Relaxed surfaces of Si19Hf18 (P-4m2)

Miller indices refer to the conventional cell with roughly a = 3.7 Å, c = 44.9 Å. A slab's termination, or an adsorbate's site, needn't be the most stable one. Unless it was free, the lattice is the bulk crystal's, which may come from another functional.

A (110) slab (72 Hf and 76 Si atoms), relaxed in LDA with the first 74 atoms held:
148
Lattice="5.1784 0 0 0 45.1109 0 0 0 24.0622" pbc="T T F"
Si 2.589 0 10.089
Si 0 6.389 10.089
Hf 2.589 7.027 10.089
Hf 0 9.038 10.089
Si 2.589 9.68 10.089
Si 0 16.064 10.089
Hf 2.589 16.707 10.089
Hf 0 18.718 10.089
Si 2.589 19.361 10.089
Si 2.589 25.75 10.089
Hf 0 26.393 10.089
Hf 2.589 28.404 10.089
Si 0 29.047 10.089
Si 2.589 35.431 10.089
Hf 0 36.073 10.089
Hf 2.589 38.084 10.089
Si 0 38.722 10.089
Si 3.884 1.508 11.384
Hf 1.295 2.218 11.384
Hf 3.884 4.191 11.384
Si 1.295 4.846 11.384
Si 3.884 11.225 11.384
Hf 1.295 11.868 11.384
Hf 3.884 13.878 11.384
Si 1.295 14.519 11.384
Si 3.884 20.906 11.384
Hf 1.295 21.55 11.384
Hf 3.884 23.561 11.384
Si 1.295 24.205 11.384
Si 3.884 30.592 11.384
Hf 1.295 31.233 11.384
Hf 3.884 33.243 11.384
Si 1.295 33.886 11.384
Si 3.884 40.265 11.384
Hf 1.295 40.92 11.384
Hf 3.884 42.892 11.384
Si 1.295 43.603 11.384
Si 0 0 12.678
Si 2.589 6.389 12.678
Hf 0 7.027 12.678
Hf 2.589 9.038 12.678
Si 0 9.68 12.678
Si 2.589 16.064 12.678
Hf 0 16.707 12.678
Hf 2.589 18.718 12.678
Si 0 19.361 12.678
Si 0 25.75 12.678
Hf 2.589 26.393 12.678
Hf 0 28.404 12.678
Si 2.589 29.047 12.678
Si 0 35.431 12.678
Hf 2.589 36.073 12.678
Hf 0 38.084 12.678
Si 2.589 38.722 12.678
Si 1.295 1.508 13.973
Hf 3.884 2.218 13.973
Hf 1.295 4.191 13.973
Si 3.884 4.846 13.973
Si 1.295 11.225 13.973
Hf 3.884 11.868 13.973
Hf 1.295 13.878 13.973
Si 3.884 14.519 13.973
Si 1.295 20.906 13.973
Hf 3.884 21.55 13.973
Hf 1.295 23.561 13.973
Si 3.884 24.205 13.973
Si 1.295 30.592 13.973
Hf 3.884 31.233 13.973
Hf 1.295 33.243 13.973
Si 3.884 33.886 13.973
Si 1.295 40.265 13.973
Hf 3.884 40.92 13.973
Hf 1.295 42.892 13.973
Si 3.884 43.603 13.973
Si 2.547 6.381 7.372
Si 5.13 9.688 7.377
Si 2.534 16.06 7.376
Si 5.116 19.369 7.379
Si 0.062 25.742 7.379
Si 2.644 29.051 7.376
Si 0.049 35.423 7.377
Si 2.631 38.729 7.372
Si 0 0 7.613
Hf 0.016 7.059 7.617
Hf 2.601 9.006 7.618
Hf 0.004 16.741 7.622
Hf 2.588 18.687 7.616
Hf 2.59 26.424 7.616
Hf 5.175 28.37 7.622
Hf 2.577 36.105 7.618
Hf 5.162 38.052 7.617
Si 3.939 4.784 8.522
Si 1.24 40.327 8.522
Si 1.325 11.277 8.557
Si 3.911 14.468 8.555
Si 1.314 20.957 8.552
Si 3.864 24.154 8.552
Si 1.267 30.643 8.555
Si 3.853 33.834 8.557
Si 1.401 1.577 8.687
Si 3.778 43.534 8.687
Hf 3.915 11.798 8.831
Hf 1.323 13.948 8.831
Hf 3.903 21.483 8.838
Hf 1.276 23.628 8.838
Hf 3.855 31.163 8.831
Hf 1.264 33.313 8.831
Hf 3.997 2.151 8.862
Hf 1.346 4.253 8.85
Hf 3.833 40.858 8.85
Hf 1.181 42.96 8.862
Hf 2.534 6.939 15.237
Hf 5.14 9.099 15.23
Hf 2.555 16.635 15.231
Hf 5.137 18.787 15.23
Hf 0.042 26.324 15.23
Hf 2.623 28.476 15.231
Hf 0.038 36.012 15.23
Hf 2.644 38.172 15.237
Si 2.589 0 15.375
Si 5.124 6.425 15.52
Si 2.552 9.616 15.509
Si 5.145 16.115 15.506
Si 2.552 19.306 15.517
Si 2.627 25.805 15.517
Si 0.033 28.996 15.506
Si 2.626 35.495 15.509
Si 0.055 38.686 15.52
Hf 3.824 4.118 16.428
Hf 1.282 11.894 16.444
Hf 3.873 13.839 16.441
Hf 1.282 21.583 16.443
Hf 3.896 23.528 16.443
Hf 1.305 31.272 16.441
Hf 3.897 33.217 16.444
Hf 1.354 40.993 16.428
Hf 1.234 2.173 16.451
Hf 3.945 42.938 16.451
Si 3.858 1.495 16.712
Si 1.299 4.798 16.689
Si 3.929 11.21 16.684
Si 1.343 14.523 16.686
Si 3.94 20.898 16.686
Si 1.238 24.213 16.686
Si 3.836 30.588 16.686
Si 1.249 33.901 16.684
Si 3.879 40.313 16.689
Si 1.32 43.616 16.712

A (110) slab (72 Hf and 76 Si atoms), relaxed in LDA with the first 54 atoms held:
148
Lattice="5.1784 0 0 0 45.1109 0 0 0 27.946" pbc="T T F"
Si 0 0 12.678
Si 2.589 6.389 12.678
Hf 0 7.027 12.678
Hf 2.589 9.038 12.678
Si 0 9.68 12.678
Si 2.589 16.064 12.678
Hf 0 16.707 12.678
Hf 2.589 18.718 12.678
Si 0 19.361 12.678
Si 0 25.75 12.678
Hf 2.589 26.393 12.678
Hf 0 28.404 12.678
Si 2.589 29.047 12.678
Si 0 35.431 12.678
Hf 2.589 36.073 12.678
Hf 0 38.084 12.678
Si 2.589 38.722 12.678
Si 1.295 1.508 13.973
Hf 3.884 2.218 13.973
Hf 1.295 4.191 13.973
Si 3.884 4.846 13.973
Si 1.295 11.225 13.973
Hf 3.884 11.868 13.973
Hf 1.295 13.878 13.973
Si 3.884 14.519 13.973
Si 1.295 20.906 13.973
Hf 3.884 21.55 13.973
Hf 1.295 23.561 13.973
Si 3.884 24.205 13.973
Si 1.295 30.592 13.973
Hf 3.884 31.233 13.973
Hf 1.295 33.243 13.973
Si 3.884 33.886 13.973
Si 1.295 40.265 13.973
Hf 3.884 40.92 13.973
Hf 1.295 42.892 13.973
Si 3.884 43.603 13.973
Si 2.589 0 15.268
Si 0 6.389 15.268
Hf 2.589 7.027 15.268
Hf 0 9.038 15.268
Si 2.589 9.68 15.268
Si 0 16.064 15.268
Hf 2.589 16.707 15.268
Hf 0 18.718 15.268
Si 2.589 19.361 15.268
Si 2.589 25.75 15.268
Hf 0 26.393 15.268
Hf 2.589 28.404 15.268
Si 0 29.047 15.268
Si 2.589 35.431 15.268
Hf 0 36.073 15.268
Hf 2.589 38.084 15.268
Si 0 38.722 15.268
Si 0.001 0.008 7.553
Si 1.393 1.529 8.688
Si 3.888 4.793 8.671
Si 1.22 11.205 8.683
Si 3.793 14.507 8.676
Si 1.303 40.334 8.664
Si 3.788 43.603 8.695
Hf 3.99 2.133 8.878
Hf 3.868 11.887 8.937
Hf 1.263 13.828 8.94
Hf 1.191 42.991 8.877
Hf 1.346 4.147 8.964
Hf 3.846 40.983 8.964
Si 0.04 6.438 9.818
Si 2.601 9.609 9.849
Si 5.172 16.092 9.848
Si 5.145 38.701 9.814
Si 2.535 19.328 9.969
Si 2.626 35.471 9.964
Si 2.581 0.006 10.137
Hf 2.629 6.936 10.121
Hf 0.014 9.099 10.131
Hf 2.584 16.644 10.135
Hf 2.557 38.162 10.126
Hf 0 18.698 10.207
Hf 5.161 36.102 10.211
Si 3.9 20.943 11.115
Si 1.275 33.856 11.129
Si 1.358 24.207 11.292
Si 3.93 30.588 11.285
Si 3.887 1.512 11.415
Hf 1.295 2.246 11.396
Hf 3.865 4.202 11.383
Si 1.253 4.892 11.419
Si 3.829 11.18 11.413
Hf 1.262 11.862 11.39
Hf 3.845 13.867 11.385
Si 1.237 14.551 11.415
Hf 1.319 21.497 11.431
Hf 3.863 33.299 11.429
Si 3.926 40.228 11.418
Hf 1.319 40.917 11.378
Hf 3.883 42.876 11.397
Si 1.29 43.602 11.415
Hf 3.901 23.556 11.509
Hf 1.293 31.239 11.506
Hf 1.211 2.135 16.454
Hf 3.824 4.204 16.502
Hf 1.263 11.793 16.528
Hf 3.852 13.956 16.528
Si 3.935 20.869 16.533
Si 1.289 24.197 16.55
Si 3.869 30.602 16.544
Si 1.243 33.929 16.537
Hf 1.351 40.898 16.501
Hf 3.968 42.971 16.454
Hf 1.327 21.53 16.583
Hf 3.873 23.555 16.581
Hf 1.275 31.25 16.576
Hf 3.853 33.266 16.583
Si 3.829 1.505 16.677
Si 1.35 43.602 16.677
Si 1.238 4.755 16.82
Si 3.854 11.273 16.802
Si 1.267 14.467 16.818
Si 3.934 40.351 16.829
Hf 5.166 7.041 17.743
Hf 2.577 8.988 17.733
Hf 5.159 16.721 17.732
Hf 0.018 38.089 17.739
Hf 2.58 18.781 17.818
Si 5.121 25.711 17.829
Si 2.519 29.094 17.823
Hf 2.589 36.025 17.811
Hf 2.552 26.4 17.852
Hf 5.127 28.406 17.853
Si 2.634 6.355 17.973
Si 0.048 9.67 17.982
Si 2.625 16.091 17.976
Si 2.555 38.721 17.967
Si 5.171 19.322 18.128
Si 5.172 35.482 18.117
Hf 3.883 21.565 19.007
Hf 1.273 33.243 19.019
Hf 1.286 23.619 19.102
Hf 3.859 31.19 19.096
Si 1.351 20.939 19.283
Si 3.808 33.87 19.284
Si 3.87 24.167 19.41
Si 1.27 30.639 19.386
Hf 5.137 26.434 20.303
Hf 2.539 28.378 20.299
Si 2.488 25.761 20.562
Si 5.068 29.053 20.559

A (100) slab (54 Hf and 57 Si atoms), relaxed in LDA with the first 37 atoms held:
111
Lattice="3.6617 0 0 0 45.1109 0 0 0 24.1542" pbc="T T F"
Si 0 0 11.162
Si 1.831 1.508 11.162
Hf 1.831 4.191 11.162
Hf 0 7.027 11.162
Si 0 9.68 11.162
Si 1.831 11.225 11.162
Hf 1.831 13.878 11.162
Hf 0 16.707 11.162
Si 0 19.361 11.162
Si 1.831 20.906 11.162
Hf 1.831 23.561 11.162
Si 0 25.75 11.162
Hf 0 28.404 11.162
Si 1.831 30.592 11.162
Hf 1.831 33.243 11.162
Si 0 35.431 11.162
Hf 0 38.084 11.162
Si 1.831 40.265 11.162
Hf 1.831 42.892 11.162
Hf 0 2.218 12.993
Si 0 4.846 12.993
Si 1.831 6.389 12.993
Hf 1.831 9.038 12.993
Hf 0 11.868 12.993
Si 0 14.519 12.993
Si 1.831 16.064 12.993
Hf 1.831 18.718 12.993
Hf 0 21.55 12.993
Si 0 24.205 12.993
Hf 1.831 26.393 12.993
Si 1.831 29.047 12.993
Hf 0 31.233 12.993
Si 0 33.886 12.993
Hf 1.831 36.073 12.993
Si 1.831 38.722 12.993
Hf 0 40.92 12.993
Si 0 43.603 12.993
Si 1.831 1.441 7.337
Si 0 9.674 7.338
Si 1.831 11.223 7.341
Si 0 19.345 7.341
Si 1.831 20.884 7.353
Si 0 25.605 7.389
Si 1.831 30.441 7.385
Si 0 35.277 7.384
Si 1.831 40.116 7.375
Si 0 45.025 7.467
Hf 1.831 4.145 7.646
Hf 0 6.998 7.615
Hf 1.831 13.902 7.613
Hf 0 16.667 7.612
Hf 1.831 23.548 7.627
Hf 0 28.391 7.645
Hf 1.831 33.229 7.645
Hf 0 38.066 7.639
Hf 1.831 42.907 7.669
Hf 0 2.196 9.272
Si 1.831 6.383 9.347
Hf 1.831 9.045 9.311
Hf 0 11.848 9.314
Hf 1.831 18.73 9.316
Hf 0 21.54 9.314
Si 0 24.216 9.336
Hf 1.831 26.383 9.287
Si 1.831 29.06 9.34
Hf 0 31.216 9.282
Si 0 33.896 9.341
Hf 1.831 36.053 9.281
Si 1.831 38.733 9.338
Hf 0 40.889 9.267
Si 0 4.846 9.359
Si 0 14.512 9.355
Si 1.831 16.065 9.355
Si 0 43.582 9.357
Si 1.831 1.466 14.787
Hf 1.831 4.209 14.846
Hf 0 7.033 14.836
Si 0 9.69 14.794
Si 1.831 11.239 14.799
Hf 1.831 13.899 14.84
Hf 0 16.691 14.842
Si 0 19.352 14.807
Si 1.831 20.906 14.783
Si 0 25.751 14.816
Si 1.831 30.583 14.813
Si 0 35.411 14.816
Si 1.831 40.225 14.821
Hf 1.831 42.849 14.794
Hf 1.831 23.585 14.883
Hf 0 28.429 14.872
Hf 1.831 33.26 14.873
Hf 0 38.083 14.867
Si 0 45.014 14.968
Hf 0 2.287 16.419
Hf 1.831 9.084 16.534
Hf 0 11.849 16.541
Hf 0 21.519 16.505
Hf 1.831 26.417 16.512
Hf 0 31.25 16.511
Hf 1.831 36.082 16.514
Hf 0 40.953 16.507
Hf 1.831 18.766 16.551
Si 0 4.873 16.813
Si 1.831 6.414 16.803
Si 0 14.528 16.814
Si 1.831 16.077 16.815
Si 0 24.379 16.769
Si 1.831 29.204 16.77
Si 0 34.035 16.772
Si 1.831 38.862 16.772
Si 0 43.613 16.791
